Relaxed surfaces of MnSr7W7TaO32 (P1)

Miller indices refer to the conventional cell with roughly a = 7.5 Å, b = 7.6 Å, c = 11.6 Å, alpha = 87.8°, beta = 88.5°, gamma = 89.8°. A slab's termination, or an adsorbate's site, needn't be the most stable one. Unless it was free, the lattice is the bulk crystal's, which may come from another functional.

A (001) slab (1 Mn, 32 O, 7 Sr, 1 Ta and 7 W atoms, net moment 4 μB), relaxed in r2SCAN+rVV10+U with the first 18 atoms held:
48
Lattice="7.5664 0 0 0.0326 7.6314 0 0 0 26.0185" pbc="T T F"
O 1.78 4.523 9.313
O 6.348 3.344 9.782
W 2.028 5.99 10.324
Sr 1.918 2.192 10.378
Sr 5.855 5.967 10.398
W 5.81 1.922 10.728
O 3.489 5.807 11.332
O 0.585 6.33 11.295
O 4.236 2.503 11.426
O 7.32 1.659 11.796
O 5.255 0.223 12.002
O 1.639 3.957 12.208
O 6.327 4.464 12.338
O 2.116 0.757 12.474
Ta 3.888 0.559 13.207
Sr 4.013 4.318 13.233
W 0.27 4.362 13.269
Mn 0.516 0.803 13.462
O 6.352 0.414 6.476
O 2.401 4.245 6.518
O 1.67 7.528 6.482
O 5.249 3.729 6.569
W 0.215 0.18 7.485
Sr 3.989 0.259 7.479
Sr 0.047 3.988 7.5
W 3.814 4.03 7.553
O 0.525 1.738 8.336
O 7.452 6.306 8.44
O 3.588 2.506 8.486
O 4.255 5.554 8.451
O 2.339 7.474 9.371
O 5.609 0.694 9.452
O 0.588 5.887 14.165
O 3.929 6.655 14.218
O 4.201 2.035 14.288
O 0.199 2.904 14.347
O 6.57 0.339 14.621
O 1.681 0.857 15.026
O 5.85 4.774 15.215
O 2.503 4.075 15.361
W 6.354 6.453 15.707
W 1.991 2.452 15.984
Sr 5.797 2.34 16.072
Sr 2.545 6.424 16.156
O 5.061 7.053 16.746
O 0.14 6.35 16.818
O 3.312 1.968 17.036
O 0.604 2.635 17.042

A (001) slab (1 Mn, 32 O, 7 Sr, 1 Ta and 7 W atoms, net moment 4 μB), relaxed in r2SCAN+rVV10+U with the first 15 atoms held:
48
Lattice="7.5664 0 0 0.0326 7.6314 0 0 0 26.0185" pbc="T T F"
O 6.352 0.414 6.476
O 2.401 4.245 6.518
O 1.67 7.528 6.482
O 5.249 3.729 6.569
W 0.215 0.18 7.485
Sr 3.989 0.259 7.479
Sr 0.047 3.988 7.5
W 3.814 4.03 7.553
O 0.525 1.738 8.336
O 7.452 6.306 8.44
O 3.588 2.506 8.486
O 4.255 5.554 8.451
O 1.78 4.523 9.313
O 2.339 7.474 9.371
O 5.609 0.694 9.452
O 6.326 3.366 9.806
W 2.016 5.993 10.322
Sr 1.925 2.209 10.357
Sr 5.837 5.927 10.399
W 5.801 1.921 10.729
O 3.456 5.744 11.341
O 0.583 6.261 11.344
O 4.237 2.489 11.453
O 7.314 1.676 11.79
O 5.252 0.188 11.963
O 1.633 3.894 12.301
O 2.143 0.724 12.369
O 6.278 4.429 12.438
Ta 3.884 0.536 13.156
W 0.245 4.305 13.323
Sr 3.962 4.296 13.345
Mn 0.546 0.737 13.359
O 0.606 5.821 14.219
O 3.897 6.642 14.179
O 4.217 1.993 14.258
O 0.187 2.867 14.418
O 6.622 0.279 14.539
O 1.692 0.819 14.923
O 5.861 4.77 15.298
O 2.509 4.01 15.509
W 6.46 6.44 15.701
W 1.921 2.363 15.992
Sr 5.75 2.213 16.084
Sr 2.641 6.476 16.195
O 5.178 7.148 16.697
O 0.236 6.368 16.829
O 3.215 1.735 17.007
O 0.535 2.474 17.062

A (001) slab (1 Mn, 32 O, 7 Sr, 1 Ta and 7 W atoms, net moment 4 μB), relaxed in r2SCAN+rVV10+U with the first 16 atoms held:
48
Lattice="7.5664 0 0 0.0326 7.6314 0 0 0 26.0185" pbc="T T F"
O 3.312 1.968 6.483
O 0.604 2.635 6.476
O 0.14 6.35 6.7
O 5.061 7.053 6.773
Sr 5.797 2.34 7.447
Sr 2.545 6.424 7.363
W 1.991 2.452 7.534
W 6.354 6.453 7.812
O 2.503 4.075 8.157
O 5.85 4.774 8.304
O 1.681 0.857 8.493
O 6.57 0.339 8.898
O 4.201 2.035 9.23
O 0.199 2.904 9.171
O 3.929 6.655 9.3
O 0.588 5.887 9.354
Mn 0.535 0.778 10.081
Sr 3.982 4.32 10.222
W 0.265 4.357 10.245
Ta 3.898 0.558 10.323
O 2.138 0.738 11.064
O 6.293 4.434 11.127
O 1.654 3.915 11.256
O 5.249 0.185 11.532
O 7.322 1.648 11.714
O 4.25 2.473 12.056
O 3.451 5.777 12.203
O 0.596 6.231 12.189
W 5.818 1.905 12.779
Sr 1.94 2.179 13.14
Sr 5.839 5.929 13.122
W 2.013 5.974 13.232
O 6.343 3.347 13.704
O 5.641 0.679 14.065
O 1.842 4.458 14.197
O 2.331 7.48 14.161
O 3.62 2.482 15.016
O 7.543 6.272 14.995
O 4.268 5.546 15.08
O 0.538 1.735 15.183
W 0.27 0.144 15.984
Sr 4.028 0.248 16.029
Sr 0.054 3.971 16
W 3.819 4.007 15.952
O 5.253 3.701 16.937
O 6.401 0.311 16.995
O 2.406 4.201 16.991
O 1.71 7.499 17.007

A (001) slab with H added as an adsorbate (1 H, 1 Mn, 32 O, 7 Sr, 1 Ta and 7 W atoms, net moment 5 μB), relaxed in r2SCAN+rVV10+U with the first 16 atoms held:
49
Lattice="7.5664 0 0 0.0326 7.6314 0 0 0 26.0185" pbc="T T F"
O 3.312 1.968 6.483
O 0.604 2.635 6.476
O 0.14 6.35 6.7
O 5.061 7.053 6.773
Sr 5.797 2.34 7.447
Sr 2.545 6.424 7.363
W 1.991 2.452 7.534
W 6.354 6.453 7.812
O 2.503 4.075 8.157
O 5.85 4.774 8.304
O 1.681 0.857 8.493
O 6.57 0.339 8.898
O 4.201 2.035 9.23
O 0.199 2.904 9.171
O 3.929 6.655 9.3
O 0.588 5.887 9.354
Sr 4.009 4.337 10.139
Mn 0.537 0.574 10.228
W 0.26 4.354 10.206
Ta 3.99 0.559 10.327
O 6.314 4.531 11.142
O 2.378 0.782 11.23
O 1.667 4.114 11.29
O 5.303 0.453 11.719
O 7.379 2.007 11.908
O 3.546 5.913 12.102
O 0.565 6.557 12.109
O 4.367 2.798 12.232
W 5.893 2.13 12.893
Sr 5.857 6.039 13.031
W 2.052 6.198 13.026
Sr 2.029 2.407 13.077
O 6.336 3.54 13.935
O 2.299 0.009 14.057
O 1.791 4.777 14.107
O 5.915 0.853 14.311
O 4.297 5.796 15.033
O 7.315 6.403 15.085
O 3.547 2.769 15.161
O 0.628 1.926 15.304
W 7.353 0.419 15.791
Sr 3.778 0.469 15.923
Sr 0.05 4.179 15.967
W 3.818 4.348 15.99
O 1.388 7.588 16.903
O 6.104 0.64 16.997
O 5.224 4.084 17.019
O 2.39 4.772 16.978
H 1.507 6.656 17.155

A (001) slab with H added as an adsorbate (1 H, 1 Mn, 32 O, 7 Sr, 1 Ta and 7 W atoms, net moment 5 μB), relaxed in r2SCAN+rVV10+U with the first 16 atoms held:
49
Lattice="7.5664 0 0 0.0326 7.6314 0 0 0 26.0185" pbc="T T F"
O 3.312 1.968 6.483
O 0.604 2.635 6.476
O 0.14 6.35 6.7
O 5.061 7.053 6.773
Sr 5.797 2.34 7.447
Sr 2.545 6.424 7.363
W 1.991 2.452 7.534
W 6.354 6.453 7.812
O 2.503 4.075 8.157
O 5.85 4.774 8.304
O 1.681 0.857 8.493
O 6.57 0.339 8.898
O 4.201 2.035 9.23
O 0.199 2.904 9.171
O 3.929 6.655 9.3
O 0.588 5.887 9.354
Mn 0.516 0.697 10.207
Sr 4.014 4.342 10.157
W 0.276 4.356 10.215
Ta 3.971 0.56 10.317
O 2.354 0.712 11.248
O 6.338 4.557 11.159
O 1.669 4.066 11.302
O 5.347 0.396 11.605
O 7.383 1.938 11.931
O 4.314 2.715 12.146
O 3.558 5.834 12.286
O 0.687 6.418 12.359
W 5.847 2.107 12.865
Sr 2.02 2.301 13.051
Sr 5.925 6.125 13.059
W 2.144 6.136 13.295
O 6.267 3.577 13.876
O 5.698 0.858 14.171
O 2.473 7.612 14.258
O 2.006 4.673 14.444
O 3.645 2.672 15.045
O 4.413 5.68 15.147
O 0.693 1.923 15.245
O 7.567 6.47 15.16
Sr 7.393 4.109 15.89
W 3.678 4.224 15.884
Sr 4.186 0.463 16.032
W 0.395 0.353 16.072
O 1.824 0.051 17.081
O 6.555 0.64 17.112
O 4.921 3.898 17.079
O 2.171 4.424 17.098
H 2.405 4.565 18.022
